Relaxed structures from a DFT study of a neutral In atom on Ga's site in clean GaN(000-1)-2×2 with Ga adatoms

They can include metastable forms and reference structures, such as a clean host or a free molecule. Learned potentials proposed many of the starting structures, and made any amorphous part.

A slab (Ga62H18InN63), relaxed in r2SCAN+rVV10 with the first 45 atoms held:
144
Lattice="11.0051 0 0 -5.5026 9.5307 0 0 0 27.5" pbc="T T F"
H 3.243 0.852 6
H 8.646 2.382 6
H -0.883 3.12 6
H -2.26 4.028 6
H 3.143 5.559 6
H 4.619 6.297 6
H 3.243 7.205 6
H -2.359 8.736 6
H -0.883 9.474 6
N 3.668 0 6.337
N -1.834 3.177 6.337
N 3.668 6.354 6.337
H 9.171 0 6.707
H 0.917 1.588 6.707
H 6.42 1.588 6.707
H 3.668 3.177 6.707
H 0.917 4.765 6.707
H 6.42 4.765 6.707
H -1.834 6.354 6.707
H -4.585 7.942 6.707
H 0.917 7.942 6.707
Ga 3.668 0 8.277
Ga 9.171 0 8.277
Ga 0.917 1.588 8.277
Ga 6.42 1.588 8.277
Ga -1.834 3.177 8.277
Ga 3.668 3.177 8.277
Ga 0.917 4.765 8.277
Ga 6.42 4.765 8.277
Ga -1.834 6.354 8.277
Ga 3.668 6.354 8.277
Ga -4.585 7.942 8.277
Ga 0.917 7.942 8.277
N 1.834 0 8.915
N 7.337 0 8.915
N -0.917 1.588 8.915
N 4.586 1.588 8.915
N 1.834 3.177 8.915
N 7.337 3.177 8.915
N -0.917 4.765 8.915
N 4.585 4.765 8.915
N -3.668 6.354 8.915
N 1.834 6.354 8.915
N -0.917 7.942 8.915
N 4.585 7.942 8.915
Ga 1.819 3.178 10.837
Ga 4.592 4.782 10.848
Ga 1.839 0 10.867
Ga 4.593 1.571 10.856
Ga 10.082 1.591 10.864
Ga 7.339 3.176 10.867
Ga -0.921 4.763 10.872
Ga -3.666 6.359 10.852
Ga 1.839 6.35 10.868
Ga -0.918 7.942 10.864
Ga 4.586 7.942 10.872
Ga 1.836 9.529 10.852
N 3.67 3.179 11.386
N 9.17 0.003 11.514
N 0.913 1.587 11.51
N 6.426 1.587 11.52
N 9.168 3.174 11.524
N 0.918 4.766 11.522
N 6.422 4.768 11.51
N -1.834 6.357 11.514
N 3.669 6.353 11.528
N -4.581 7.945 11.518
N 0.918 7.94 11.508
N -1.835 9.524 11.526
Ga 9.166 0.007 13.463
Ga 0.876 1.574 13.453
Ga 6.457 1.564 13.471
In 3.66 3.193 13.493
Ga 9.16 3.172 13.474
Ga 0.884 4.779 13.473
Ga 6.453 4.794 13.452
Ga -1.837 6.362 13.463
Ga 3.673 6.39 13.478
Ga -4.575 7.949 13.469
Ga 0.92 7.937 13.451
Ga -1.831 9.487 13.476
N 1.831 0.019 14.126
N 4.661 1.46 14.13
N 10.07 1.583 14.128
N 7.322 3.19 14.126
N -0.946 4.772 14.083
N -3.654 6.367 14.127
N 1.831 6.359 14.128
N -0.894 7.917 14.13
N 4.595 7.972 14.083
N 1.845 9.499 14.128
N 1.667 3.164 14.183
N 4.681 4.903 14.185
Ga 4.601 1.562 16.037
Ga -0.923 4.771 16.009
Ga 4.585 7.951 16.009
Ga 1.819 0.026 16.085
Ga -0.898 1.589 16.084
Ga 1.786 3.157 16.115
Ga 7.322 3.203 16.085
Ga 4.628 4.797 16.116
Ga 7.327 6.338 16.083
Ga 1.819 6.38 16.087
Ga -0.89 7.938 16.085
Ga 1.825 9.506 16.084
N -1.834 3.182 16.648
N 3.667 3.179 16.613
N 6.416 7.944 16.648
N 9.171 0.001 16.654
N 6.433 1.589 16.66
N 0.904 4.781 16.663
N -1.835 6.355 16.654
N 3.662 6.373 16.663
N -1.841 9.52 16.66
N 0.907 1.58 16.899
N 6.433 4.771 16.899
N 0.915 7.946 16.888
Ga 3.725 3.079 18.547
Ga 3.724 0.102 18.578
Ga 6.304 1.592 18.578
Ga -1.776 3.285 18.571
Ga 0.786 4.777 18.582
Ga -1.778 6.252 18.574
Ga 3.724 6.473 18.582
Ga 6.298 7.946 18.571
Ga 3.728 9.431 18.574
Ga 0.913 1.587 18.978
Ga 6.423 4.768 18.978
Ga 0.915 7.947 18.979
N 4.581 1.597 19.242
N 7.396 0.107 19.346
N 9.966 1.593 19.341
N 7.397 3.076 19.345
N 1.893 3.283 19.324
N -0.926 4.768 19.271
N 4.464 4.768 19.324
N 1.892 6.254 19.35
N -3.611 6.462 19.341
N -1.039 7.944 19.345
N 4.588 7.952 19.271
N -3.61 9.428 19.345
Ga 8.257 1.592 20.287
Ga 2.755 4.76 20.272
Ga -2.755 7.942 20.287
